Relaxed structures from a DFT study of these cases:
- MoO2Cl2 adsorbed on a full inhibitor layer of butanoic acid (bound by nPrCOOH → C4H7O* + O* + ½ H2; 3.9 per nm²) on bare Mo(110)
- the reaction [O]* + MoO2Cl2 → Cl* + [O]MoO2Cl* at a full inhibitor layer of butanoic acid (bound by nPrCOOH → C4H7O* + O* + ½ H2; 3.9 per nm²) on bare Mo(110)
- the reaction MoO2Cl2 → MoO2Cl* + Cl* at a full inhibitor layer of butanoic acid (bound by nPrCOOH → C4H7O* + O* + ½ H2; 3.9 per nm²) on bare Mo(110)
- the reaction MoO2Cl2 → MoOCl2* + O* at a full inhibitor layer of butanoic acid (bound by nPrCOOH → C4H7O* + O* + ½ H2; 3.9 per nm²) on bare Mo(110)
- the reaction MoO2Cl2 → MoO2Cl2* (between the inhibitors) at a full inhibitor layer of butanoic acid (bound by nPrCOOH → C4H7O* + O* + ½ H2; 3.9 per nm²) on bare Mo(110)
- MoO2Cl2 adsorbed on a full inhibitor layer of butanoic acid (bound by nPrCOOH → C4H7O* + O* + ½ H2; 3.9 per nm²), less one molecule per cell, on bare Mo(110)
- the reaction MoO2Cl2 → MoO2Cl* + Cl* at a full inhibitor layer of butanoic acid (bound by nPrCOOH → C4H7O* + O* + ½ H2; 3.9 per nm²), less one molecule per cell, on bare Mo(110)

They can include metastable forms and reference structures, such as a clean host or a free molecule. Learned potentials proposed many of the starting structures, and made any amorphous part.

A slab (C24H42Mo88O12), relaxed in r2SCAN+rVV10 with the first 44 atoms held:
166
Lattice="12.9631 0 0 -6.1003 11.8623 0 0 0 27.5" pbc="T T F"
Mo 6.482 0 6
Mo 9.15 0.539 6
Mo 11.819 1.078 6
Mo 1.525 1.618 6
Mo 4.194 2.157 6
Mo 6.863 2.696 6
Mo 9.532 3.235 6
Mo -0.762 3.774 6
Mo 1.906 4.314 6
Mo 4.575 4.853 6
Mo 7.244 5.392 6
Mo -3.05 5.931 6
Mo -0.381 6.47 6
Mo 2.288 7.01 6
Mo 4.957 7.549 6
Mo 7.625 8.088 6
Mo -2.669 8.627 6
Mo 0 9.166 6
Mo 2.669 9.706 6
Mo 5.338 10.245 6
Mo -4.957 10.784 6
Mo -2.288 11.323 6
Mo 0 0 8.223
Mo 2.669 0.539 8.223
Mo 5.338 1.078 8.223
Mo 8.007 1.618 8.223
Mo 10.676 2.157 8.223
Mo 0.381 2.696 8.223
Mo 3.05 3.235 8.223
Mo 5.719 3.774 8.223
Mo 8.388 4.314 8.223
Mo -1.906 4.853 8.223
Mo 0.763 5.392 8.223
Mo 3.431 5.931 8.223
Mo 6.1 6.47 8.223
Mo 8.769 7.01 8.223
Mo -1.525 7.549 8.223
Mo 1.144 8.088 8.223
Mo 3.813 8.627 8.223
Mo 6.482 9.166 8.223
Mo -3.813 9.706 8.223
Mo -1.144 10.245 8.223
Mo 1.525 10.784 8.223
Mo 4.194 11.323 8.223
Mo 9.113 0.555 10.424
Mo 4.189 2.169 10.408
Mo 9.526 3.263 10.433
Mo -0.755 3.769 10.449
Mo -3.026 5.931 10.447
Mo -0.385 6.491 10.433
Mo 2.322 6.968 10.409
Mo 2.679 9.652 10.417
Mo 0.373 11.84 10.441
Mo 11.792 1.115 10.472
Mo 1.539 1.629 10.464
Mo 6.847 2.691 10.472
Mo 1.895 4.299 10.451
Mo 4.589 4.834 10.476
Mo 7.272 5.42 10.491
Mo 4.998 7.561 10.476
Mo 7.641 8.115 10.486
Mo -2.659 8.616 10.48
Mo -0.01 9.165 10.462
Mo 5.322 10.3 10.456
Mo -4.968 10.788 10.502
Mo -2.286 11.318 10.479
Mo 2.588 0.524 12.565
Mo 5.248 1.122 12.649
Mo 7.996 1.63 12.595
Mo 10.638 2.131 12.647
Mo 5.72 3.774 12.598
Mo 0.789 5.409 12.597
Mo 3.394 5.946 12.634
Mo 3.841 8.608 12.571
Mo 1.563 10.783 12.592
Mo -0.016 0.21 12.748
Mo 0.415 2.748 12.721
Mo 3.082 3.269 12.716
Mo 8.387 4.305 12.661
Mo -1.84 4.844 12.657
Mo 6.194 6.509 12.695
Mo 8.832 7.076 12.715
Mo -1.503 7.534 12.72
Mo 1.159 8.059 12.673
Mo -3.717 9.671 12.685
Mo -1.118 10.294 12.746
Mo 4.113 11.283 12.653
Mo 6.423 9.23 12.775
O 11.289 0.649 13.85
O 6.822 4.895 13.822
O 4.665 2.667 13.911
O -1.202 3.297 13.867
O 2.818 7.495 13.856
O 4.794 9.79 13.877
C 6.936 0.206 14.095
O 9.485 5.45 14.109
C -4.489 11.136 14.083
C 7.246 7.892 14.223
O 1.686 3.299 14.3
C 1.969 4.677 14.254
C -2.379 6.304 14.267
O 8.558 8.348 14.335
O 7.184 10.691 14.265
O -0.507 11.729 14.304
C 0.158 8.759 14.369
O -1.181 8.932 14.379
H 8.108 1.998 14.626
H 3.02 0.688 14.902
C 7.551 1.119 15.12
H 5.72 6.892 15.349
C -3.831 11.805 15.266
H 3.137 11.688 15.45
C 6.689 7.381 15.527
C 2.524 5.091 15.599
H 2.909 6.111 15.562
H 1.808 9.279 15.628
H 0.684 1.335 15.687
H 6.757 1.632 15.676
C -2.1 6.508 15.73
C 0.806 8.851 15.736
H -1.095 6.916 15.842
H -3.203 11.064 15.784
H 3.361 4.423 15.85
H 7.359 6.608 15.928
C 8.597 0.488 16.042
H 10.019 2.119 16.016
H -2.791 7.286 16.088
H 0.986 7.814 16.058
H 5.85 9.275 16.109
C 1.318 0.631 16.237
H -1.565 4.48 16.211
H 0.628 5.66 16.433
H 9.705 4.847 16.47
C 6.488 8.506 16.55
H -0.115 10.63 16.529
C -2.248 5.249 16.584
C 9.451 1.533 16.745
H 1.037 3.978 16.693
C 1.454 4.989 16.691
H 7.458 8.975 16.745
H -5.453 11.741 16.66
C 0.006 9.581 16.811
H 1.975 11.72 16.768
H 2.731 2.128 16.902
H -1.003 9.164 16.86
C 2.084 1.359 17.332
H 8.837 2.222 17.331
H 10.169 1.062 17.418
H 4.898 7.528 17.648
C 5.877 7.975 17.838
H 2.715 0.668 17.898
H 1.406 1.845 18.037
C -1.971 5.552 18.05
C 2.019 5.339 18.059
H 2.409 6.36 18.075
H 1.709 9.832 18.141
H -0.973 5.978 18.184
C 0.683 9.456 18.17
H 2.84 4.668 18.324
H 6.508 7.206 18.292
H -2.691 6.274 18.444
H 0.729 8.411 18.486
H 5.742 8.773 18.571
H -2.032 4.649 18.661
H 1.259 5.258 18.84
H 0.144 10.014 18.938

A slab (C24Cl2H42Mo89O14), relaxed in r2SCAN+rVV10 with the first 44 atoms held:
171
Lattice="12.9631 0 0 -6.1003 11.8623 0 0 0 27.5" pbc="T T F"
Mo 6.482 0 6
Mo 9.15 0.539 6
Mo 11.819 1.078 6
Mo 1.525 1.618 6
Mo 4.194 2.157 6
Mo 6.863 2.696 6
Mo 9.532 3.235 6
Mo -0.762 3.774 6
Mo 1.906 4.314 6
Mo 4.575 4.853 6
Mo 7.244 5.392 6
Mo -3.05 5.931 6
Mo -0.381 6.47 6
Mo 2.288 7.01 6
Mo 4.957 7.549 6
Mo 7.625 8.088 6
Mo -2.669 8.627 6
Mo 0 9.166 6
Mo 2.669 9.706 6
Mo 5.338 10.245 6
Mo -4.957 10.784 6
Mo -2.288 11.323 6
Mo 0 0 8.223
Mo 2.669 0.539 8.223
Mo 5.338 1.078 8.223
Mo 8.007 1.618 8.223
Mo 10.676 2.157 8.223
Mo 0.381 2.696 8.223
Mo 3.05 3.235 8.223
Mo 5.719 3.774 8.223
Mo 8.388 4.314 8.223
Mo -1.906 4.853 8.223
Mo 0.763 5.392 8.223
Mo 3.431 5.931 8.223
Mo 6.1 6.47 8.223
Mo 8.769 7.01 8.223
Mo -1.525 7.549 8.223
Mo 1.144 8.088 8.223
Mo 3.813 8.627 8.223
Mo 6.482 9.166 8.223
Mo -3.813 9.706 8.223
Mo -1.144 10.245 8.223
Mo 1.525 10.784 8.223
Mo 4.194 11.323 8.223
Mo 9.14 0.556 10.427
Mo 4.19 2.156 10.42
Mo 6.883 2.682 10.434
Mo 9.546 3.239 10.432
Mo -0.758 3.775 10.449
Mo -0.386 6.486 10.435
Mo 2.274 7 10.426
Mo -0.015 9.173 10.442
Mo 2.678 9.662 10.421
Mo 0.373 11.849 10.414
Mo 11.818 1.101 10.453
Mo 1.544 1.636 10.475
Mo 1.909 4.32 10.458
Mo 4.574 4.86 10.486
Mo 7.254 5.414 10.457
Mo -3.046 5.923 10.455
Mo 4.957 7.557 10.501
Mo 7.633 8.112 10.482
Mo -2.669 8.606 10.457
Mo 5.334 10.291 10.47
Mo -4.963 10.776 10.51
Mo -2.291 11.316 10.476
Mo 2.597 0.49 12.541
Mo 5.747 3.729 12.516
Mo 7.941 1.533 12.578
Mo 8.514 4.232 12.638
Mo 0.778 5.49 12.572
Mo 3.78 8.61 12.602
Mo 1.552 10.848 12.593
Mo -0.07 0.231 12.741
Mo 5.324 1.104 12.699
Mo 10.665 2.156 12.709
Mo 0.417 2.781 12.722
Mo -1.805 4.85 12.722
Mo 8.715 6.983 12.681
Mo -1.519 7.475 12.733
Mo 1.063 8.198 12.692
Mo -3.657 9.561 12.72
Mo -1.097 10.315 12.69
Mo 4.121 11.276 12.65
Mo 3.084 3.267 12.751
Mo 3.518 5.838 12.778
Mo 6.095 6.605 12.773
Mo 6.427 9.24 12.775
O 6.872 4.892 13.727
O 2.611 7.48 13.775
O 11.298 0.626 13.878
O -1.139 3.297 13.915
O 4.777 9.77 13.872
C -4.506 11.063 14.002
O 4.69 2.708 14.059
C 1.656 4.321 14.12
O 9.367 5.563 14.055
C -0.444 8.751 14.241
O -1.798 9.026 14.216
O 7.151 10.699 14.21
C -2.333 6.187 14.301
C 7.222 7.919 14.303
O 8.571 8.295 14.273
O -0.63 11.634 14.283
C 0.769 11.853 14.289
O 1.761 3 14.402
O 4.804 6.071 14.396
Cl 8.973 2.632 14.52
H 3.002 0.644 14.816
H 0.546 6.03 14.832
Mo 5.361 4.309 15.078
C 1.23 5.247 15.241
C -3.811 11.714 15.176
H 9.433 0.186 15.324
H 1.103 9.453 15.52
H 2.099 5.812 15.59
C 0.196 8.848 15.616
H -3.131 10.979 15.63
C 7.303 0.337 15.701
C 6.801 7.64 15.726
H 0.769 1.256 15.773
C -2.255 6.465 15.772
H 5.725 7.472 15.75
H 7.188 1.41 15.893
H -2.773 7.423 15.919
H 0.56 7.856 15.909
O 6.648 3.811 16.048
H -0.458 4.222 16.093
H -1.216 6.634 16.053
H 7.282 6.705 16.059
H 2.656 10.654 16.109
C 2.61 11.749 16.086
C 1.368 0.461 16.227
H 9.05 5.205 16.334
C 0.55 4.507 16.394
H 6.653 9.674 16.363
H -1.042 10.406 16.44
H 0.477 11.722 16.367
H 1.098 3.579 16.559
H -5.436 11.555 16.551
H 10.606 4.501 16.693
C 10.049 5.442 16.704
C 7.139 8.76 16.71
H 8.218 8.952 16.709
C -0.681 9.417 16.731
Cl 3.788 4.256 16.785
H -1.569 8.795 16.86
H 2.883 1.747 17.098
C 9.14 0.459 17.43
C 2.163 0.989 17.411
H 9.164 1.551 17.393
H 0.051 6.28 17.572
H 10.136 0.108 17.706
C 0.558 5.319 17.68
H 2.716 0.181 17.898
H 0.987 10.106 17.943
H 1.581 5.52 18
C 0.09 9.49 18.042
C -3.021 5.989 18.122
H 9.349 6.907 18.133
H 5.571 8.286 18.126
C 6.656 8.416 18.112
H 8.448 0.175 18.227
H 1.508 1.44 18.158
H 0.412 8.498 18.366
H 0.054 4.774 18.481
H -2.043 6.224 18.545
H 7.1 7.484 18.471
H 9.454 5.271 18.784
H 6.908 9.204 18.824
H -0.524 9.918 18.836

A slab (C20Cl2H35Mo89O12), relaxed in r2SCAN+rVV10 with the first 44 atoms held:
158
Lattice="12.9631 0 0 -6.1003 11.8623 0 0 0 25" pbc="T T F"
Mo 6.482 0 6
Mo 9.15 0.539 6
Mo 11.819 1.078 6
Mo 1.525 1.618 6
Mo 4.194 2.157 6
Mo 6.863 2.696 6
Mo 9.532 3.235 6
Mo -0.762 3.774 6
Mo 1.906 4.314 6
Mo 4.575 4.853 6
Mo 7.244 5.392 6
Mo -3.05 5.931 6
Mo -0.381 6.47 6
Mo 2.288 7.01 6
Mo 4.957 7.549 6
Mo 7.625 8.088 6
Mo -2.669 8.627 6
Mo 0 9.166 6
Mo 2.669 9.706 6
Mo 5.338 10.245 6
Mo -4.957 10.784 6
Mo -2.288 11.323 6
Mo 0 0 8.223
Mo 2.669 0.539 8.223
Mo 5.338 1.078 8.223
Mo 8.007 1.618 8.223
Mo 10.676 2.157 8.223
Mo 0.381 2.696 8.223
Mo 3.05 3.235 8.223
Mo 5.719 3.774 8.223
Mo 8.388 4.314 8.223
Mo -1.906 4.853 8.223
Mo 0.763 5.392 8.223
Mo 3.431 5.931 8.223
Mo 6.1 6.47 8.223
Mo 8.769 7.01 8.223
Mo -1.525 7.549 8.223
Mo 1.144 8.088 8.223
Mo 3.813 8.627 8.223
Mo 6.482 9.166 8.223
Mo -3.813 9.706 8.223
Mo -1.144 10.245 8.223
Mo 1.525 10.784 8.223
Mo 4.194 11.323 8.223
Mo 9.129 0.542 10.435
Mo 1.54 1.625 10.443
Mo 4.188 2.162 10.374
Mo 9.531 3.256 10.445
Mo 2.327 6.981 10.405
Mo 2.675 9.661 10.424
Mo 11.8 1.089 10.478
Mo 6.857 2.697 10.458
Mo -0.76 3.764 10.455
Mo 1.909 4.315 10.462
Mo 4.587 4.833 10.467
Mo 7.267 5.413 10.505
Mo -3.029 5.946 10.464
Mo -0.378 6.492 10.486
Mo 4.984 7.554 10.466
Mo 7.635 8.1 10.46
Mo -2.637 8.645 10.494
Mo -0.012 9.178 10.482
Mo 5.345 10.288 10.468
Mo -4.958 10.787 10.483
Mo -2.267 11.35 10.464
Mo 0.386 11.86 10.461
Mo 3.829 8.641 12.544
Mo 2.629 0.628 12.599
Mo 5.277 1.144 12.621
Mo 8.001 1.647 12.607
Mo 10.661 2.097 12.645
Mo 0.381 2.771 12.641
Mo 3.064 3.273 12.634
Mo 5.655 3.747 12.583
Mo 0.773 5.44 12.587
Mo -3.76 9.833 12.6
Mo 1.578 10.789 12.643
Mo 0.059 0.169 12.717
Mo 8.358 4.293 12.668
Mo -1.883 4.889 12.67
Mo 3.38 5.988 12.706
Mo 6.124 6.465 12.685
Mo 8.883 7.148 12.718
Mo 1.18 8.048 12.676
Mo 6.509 9.105 12.737
Mo 4.158 11.27 12.687
Mo -1.574 7.612 12.783
Mo -1.097 10.313 12.774
O -1.209 3.3 13.819
O 6.763 4.854 13.81
O 11.373 0.6 13.859
O 2.824 7.57 13.875
O 7.331 7.6 13.991
O 4.912 9.734 13.957
C 6.94 0.285 14.095
O 1.498 3.778 14.129
O 9.475 5.465 14.083
C 2.412 4.814 14.235
O 7.569 10.389 14.181
C -4.348 11.336 14.187
C -2.457 6.383 14.309
C 0.312 9.016 14.303
O -0.518 11.857 14.311
O -1.059 8.97 14.399
H 8.136 2.078 14.596
C 7.578 1.202 15.106
Mo 6.06 8.643 15.341
H 2.053 9.583 15.397
H 3.154 0.387 15.488
H 3.165 11.774 15.463
O 5.097 7.307 15.591
C 0.999 9.367 15.595
C -3.911 11.728 15.566
H 1.079 1.7 15.738
H 6.793 1.733 15.659
H 4.724 4.25 15.68
C 2.743 5.078 15.677
H 3.108 6.099 15.788
C -2.105 6.487 15.761
H -1.078 6.844 15.821
H 10.061 2.222 15.924
C 8.635 0.599 16.034
H 3.464 3.072 16.041
H -1.71 4.385 16.029
H 0.539 10.267 16.017
H 1.088 7.278 16.105
H -3.732 10.81 16.142
H 0.185 0.276 16.249
C 3.789 4.102 16.232
H -2.734 7.266 16.211
C 1.167 0.754 16.284
H 1.812 4.981 16.254
C -2.251 5.184 16.546
H 9.659 4.89 16.565
C 0.919 8.227 16.623
C 9.504 1.664 16.683
Cl 7.877 8.4 16.785
Cl 5.207 10.211 16.836
H 2.03 11.858 16.794
H -0.089 8.195 17.043
H 8.906 2.376 17.257
H 2.963 8.368 17.326
H 10.232 1.207 17.354
C 1.568 1.011 17.729
C 4.019 4.323 17.719
C 1.949 8.394 17.73
H 2.557 1.472 17.791
H 4.353 5.346 17.907
C -1.724 5.34 17.965
H -0.66 5.591 17.964
H 4.782 3.645 18.106
H 0.856 1.678 18.219
H 1.826 9.349 18.248
H 1.596 0.077 18.296
H 3.102 4.156 18.289
H -1.848 4.418 18.536
H -2.252 6.137 18.495
H 1.858 7.599 18.473

A slab (C20Cl2H35Mo89O12), relaxed in r2SCAN+rVV10 with the first 44 atoms held:
158
Lattice="12.9631 0 0 -6.1003 11.8623 0 0 0 25" pbc="T T F"
Mo 6.482 0 6
Mo 9.15 0.539 6
Mo 11.819 1.078 6
Mo 1.525 1.618 6
Mo 4.194 2.157 6
Mo 6.863 2.696 6
Mo 9.532 3.235 6
Mo -0.762 3.774 6
Mo 1.906 4.314 6
Mo 4.575 4.853 6
Mo 7.244 5.392 6
Mo -3.05 5.931 6
Mo -0.381 6.47 6
Mo 2.288 7.01 6
Mo 4.957 7.549 6
Mo 7.625 8.088 6
Mo -2.669 8.627 6
Mo 0 9.166 6
Mo 2.669 9.706 6
Mo 5.338 10.245 6
Mo -4.957 10.784 6
Mo -2.288 11.323 6
Mo 0 0 8.223
Mo 2.669 0.539 8.223
Mo 5.338 1.078 8.223
Mo 8.007 1.618 8.223
Mo 10.676 2.157 8.223
Mo 0.381 2.696 8.223
Mo 3.05 3.235 8.223
Mo 5.719 3.774 8.223
Mo 8.388 4.314 8.223
Mo -1.906 4.853 8.223
Mo 0.763 5.392 8.223
Mo 3.431 5.931 8.223
Mo 6.1 6.47 8.223
Mo 8.769 7.01 8.223
Mo -1.525 7.549 8.223
Mo 1.144 8.088 8.223
Mo 3.813 8.627 8.223
Mo 6.482 9.166 8.223
Mo -3.813 9.706 8.223
Mo -1.144 10.245 8.223
Mo 1.525 10.784 8.223
Mo 4.194 11.323 8.223
Mo 9.128 0.54 10.434
Mo 4.207 2.142 10.358
Mo -0.747 3.752 10.443
Mo 4.591 4.821 10.441
Mo 2.32 6.97 10.401
Mo 4.964 7.56 10.448
Mo 2.668 9.653 10.426
Mo 11.813 1.088 10.491
Mo 1.547 1.621 10.464
Mo 6.868 2.699 10.475
Mo 9.529 3.257 10.459
Mo 1.902 4.311 10.453
Mo 7.262 5.418 10.517
Mo -3.047 5.949 10.461
Mo -0.384 6.486 10.465
Mo 7.625 8.11 10.466
Mo -2.633 8.633 10.482
Mo -0.011 9.17 10.476
Mo 5.341 10.281 10.468
Mo -4.95 10.784 10.49
Mo -2.268 11.34 10.472
Mo 0.393 11.85 10.465
Mo 2.635 0.644 12.617
Mo 5.277 1.133 12.634
Mo 7.986 1.643 12.633
Mo 10.632 2.094 12.644
Mo 3.126 3.239 12.595
Mo 5.662 3.756 12.593
Mo -1.88 4.828 12.643
Mo 0.777 5.444 12.621
Mo 6.08 6.484 12.614
Mo 3.804 8.605 12.576
Mo -3.769 9.827 12.609
Mo 1.586 10.779 12.638
Mo 0.054 0.152 12.717
Mo 0.375 2.796 12.729
Mo 8.352 4.301 12.736
Mo 3.383 5.956 12.659
Mo 8.888 7.097 12.725
Mo -1.615 7.575 12.73
Mo 1.131 8.053 12.675
Mo 6.499 9.119 12.734
Mo 4.153 11.256 12.661
Mo -1.102 10.28 12.778
O 11.369 0.575 13.847
O -1.256 3.26 13.835
O 4.902 9.721 13.822
O 2.765 7.497 13.856
O 7.23 7.59 13.896
O 6.644 4.981 13.955
C 6.953 0.26 14.102
C 2.318 4.433 14.145
O -5.295 10.344 14.101
C -4.364 11.368 14.206
O 0.948 4.192 14.261
C -2.537 6.031 14.259
C 0.21 8.928 14.322
O -0.51 11.812 14.293
O 9.014 5.696 14.364
O -1.152 8.9 14.394
H 8.147 2.033 14.639
C 7.58 1.151 15.135
H 3.929 5.179 15.334
H -0.779 6.331 15.353
H 1.93 9.573 15.407
C 2.93 4.761 15.473
H 3.162 11.712 15.493
H 2.955 0.516 15.6
C -1.839 6.179 15.58
C 0.886 9.316 15.61
C -3.983 11.673 15.623
H 6.8 1.681 15.695
Mo 7.353 5.98 15.66
H 0.547 1.257 15.945
H 3.667 2.783 15.868
H 6.122 10.994 15.934
H 10.081 2.124 15.996
H -1.662 4.069 15.956
H 2.331 5.534 15.973
H 0.388 10.201 16.024
C 8.626 0.531 16.067
Cl 5.321 6.998 16.108
H -2.185 7.077 16.099
H -3.612 10.744 16.08
H 1.203 7.266 16.158
C 3.036 3.524 16.374
C 0.967 0.387 16.466
H 2.043 3.078 16.48
C -1.966 4.963 16.503
C 0.857 8.183 16.643
C 9.477 1.596 16.739
O 7.419 4.647 16.651
H 9.954 4.828 16.8
C 6.726 11.254 16.804
H 2.002 11.785 16.811
Cl 8.426 7.663 16.85
H -0.173 8.011 16.962
H 7.138 10.328 17.21
H 8.859 2.334 17.256
H 1.414 0.766 17.391
H 10.16 1.151 17.462
H -0.042 5.229 17.464
H 2.782 8.631 17.527
H 4.62 4.296 17.639
H 6.056 11.681 17.553
C 3.62 3.869 17.737
C -1.096 5.133 17.741
C 1.743 8.5 17.838
H 2.997 4.603 18.254
H -1.377 6.026 18.305
H 1.42 9.417 18.337
H 3.689 2.983 18.37
H -1.189 4.273 18.407
H 1.712 7.694 18.573

A slab (C20Cl2H35Mo89O12), relaxed in r2SCAN+rVV10 with the first 44 atoms held:
158
Lattice="12.9631 0 0 -6.1003 11.8623 0 0 0 25" pbc="T T F"
Mo 6.482 0 6
Mo 9.15 0.539 6
Mo 11.819 1.078 6
Mo 1.525 1.618 6
Mo 4.194 2.157 6
Mo 6.863 2.696 6
Mo 9.532 3.235 6
Mo -0.762 3.774 6
Mo 1.906 4.314 6
Mo 4.575 4.853 6
Mo 7.244 5.392 6
Mo -3.05 5.931 6
Mo -0.381 6.47 6
Mo 2.288 7.01 6
Mo 4.957 7.549 6
Mo 7.625 8.088 6
Mo -2.669 8.627 6
Mo 0 9.166 6
Mo 2.669 9.706 6
Mo 5.338 10.245 6
Mo -4.957 10.784 6
Mo -2.288 11.323 6
Mo 0 0 8.223
Mo 2.669 0.539 8.223
Mo 5.338 1.078 8.223
Mo 8.007 1.618 8.223
Mo 10.676 2.157 8.223
Mo 0.381 2.696 8.223
Mo 3.05 3.235 8.223
Mo 5.719 3.774 8.223
Mo 8.388 4.314 8.223
Mo -1.906 4.853 8.223
Mo 0.763 5.392 8.223
Mo 3.431 5.931 8.223
Mo 6.1 6.47 8.223
Mo 8.769 7.01 8.223
Mo -1.525 7.549 8.223
Mo 1.144 8.088 8.223
Mo 3.813 8.627 8.223
Mo 6.482 9.166 8.223
Mo -3.813 9.706 8.223
Mo -1.144 10.245 8.223
Mo 1.525 10.784 8.223
Mo 4.194 11.323 8.223
Mo 9.126 0.543 10.433
Mo 1.54 1.619 10.446
Mo 4.189 2.161 10.371
Mo 9.534 3.259 10.444
Mo 2.327 6.977 10.405
Mo 2.674 9.66 10.425
Mo 11.799 1.092 10.478
Mo 6.856 2.697 10.456
Mo -0.755 3.766 10.458
Mo 1.912 4.312 10.461
Mo 4.589 4.832 10.468
Mo 7.269 5.414 10.506
Mo -3.025 5.947 10.469
Mo -0.376 6.491 10.486
Mo 4.986 7.555 10.466
Mo 7.63 8.099 10.457
Mo -2.641 8.643 10.496
Mo -0.013 9.174 10.484
Mo 5.343 10.29 10.47
Mo -4.964 10.788 10.479
Mo -2.268 11.347 10.463
Mo 0.386 11.86 10.46
Mo 3.83 8.639 12.543
Mo 2.63 0.615 12.59
Mo 5.275 1.141 12.616
Mo 8 1.649 12.603
Mo 10.661 2.098 12.639
Mo 0.382 2.767 12.646
Mo 3.066 3.263 12.63
Mo 5.657 3.749 12.583
Mo 0.772 5.437 12.588
Mo -3.746 9.813 12.589
Mo 1.572 10.787 12.644
Mo 0.061 0.155 12.733
Mo 8.36 4.297 12.664
Mo -1.878 4.893 12.677
Mo 3.382 5.986 12.705
Mo 6.126 6.469 12.689
Mo 8.874 7.156 12.723
Mo 1.186 8.04 12.668
Mo 6.505 9.113 12.744
Mo 4.155 11.271 12.682
Mo -1.562 7.595 12.802
Mo -1.091 10.311 12.773
O -1.207 3.295 13.816
O 6.764 4.857 13.81
O 11.361 0.609 13.852
O 2.828 7.564 13.874
O 7.326 7.607 14
O 4.898 9.738 13.956
C 6.94 0.289 14.094
O 1.507 3.774 14.131
O 9.505 5.413 14.084
C 2.431 4.8 14.233
O 7.445 10.464 14.216
C -4.356 11.266 14.173
O 5.582 0.001 14.31
C -2.532 6.436 14.336
C 0.337 9.04 14.284
O -1.035 8.974 14.394
H 8.122 2.098 14.581
C 7.573 1.217 15.097
Mo 6.052 8.68 15.347
H 3.183 0.37 15.395
H 2.081 9.57 15.397
C -3.869 11.695 15.525
H 3.167 11.801 15.463
H 6.785 1.747 15.648
H 4.752 4.179 15.638
O 5.118 7.325 15.612
C 1.025 9.352 15.584
H 1.097 1.646 15.748
C 2.791 5.054 15.67
H -0.439 5.431 15.823
H 3.18 6.067 15.777
C -2.288 6.533 15.811
H 10.065 2.251 15.875
C 8.639 0.634 16.027
H 3.471 3.032 16.021
H -1.859 4.429 16.016
H 1.08 7.24 15.986
H -1.83 7.496 16.035
H 0.568 10.237 16.04
H -3.635 10.79 16.102
C 3.823 4.054 16.206
H 0.256 0.206 16.302
C 1.229 0.702 16.29
H 1.87 4.978 16.264
C -1.414 5.38 16.321
H -3.262 6.506 16.311
C 0.927 8.163 16.553
C 9.51 1.712 16.65
H 8.142 0.041 16.801
Cl 7.886 8.523 16.771
Cl 5.135 10.216 16.839
H -0.085 8.124 16.96
H 8.914 2.439 17.209
H 10.241 1.271 17.328
H 2.966 8.24 17.276
C 1.693 0.966 17.715
H 2.68 1.436 17.734
C 4.085 4.269 17.689
C 1.95 8.254 17.674
C -1.243 5.408 17.832
H 4.452 5.282 17.87
H 4.834 3.568 18.064
H 0.998 1.628 18.236
H -0.611 4.584 18.168
H -0.784 6.341 18.168
H 1.834 9.179 18.246
H 1.754 0.034 18.28
H 3.173 4.13 18.275
H -2.208 5.315 18.336
H 1.845 7.417 18.368
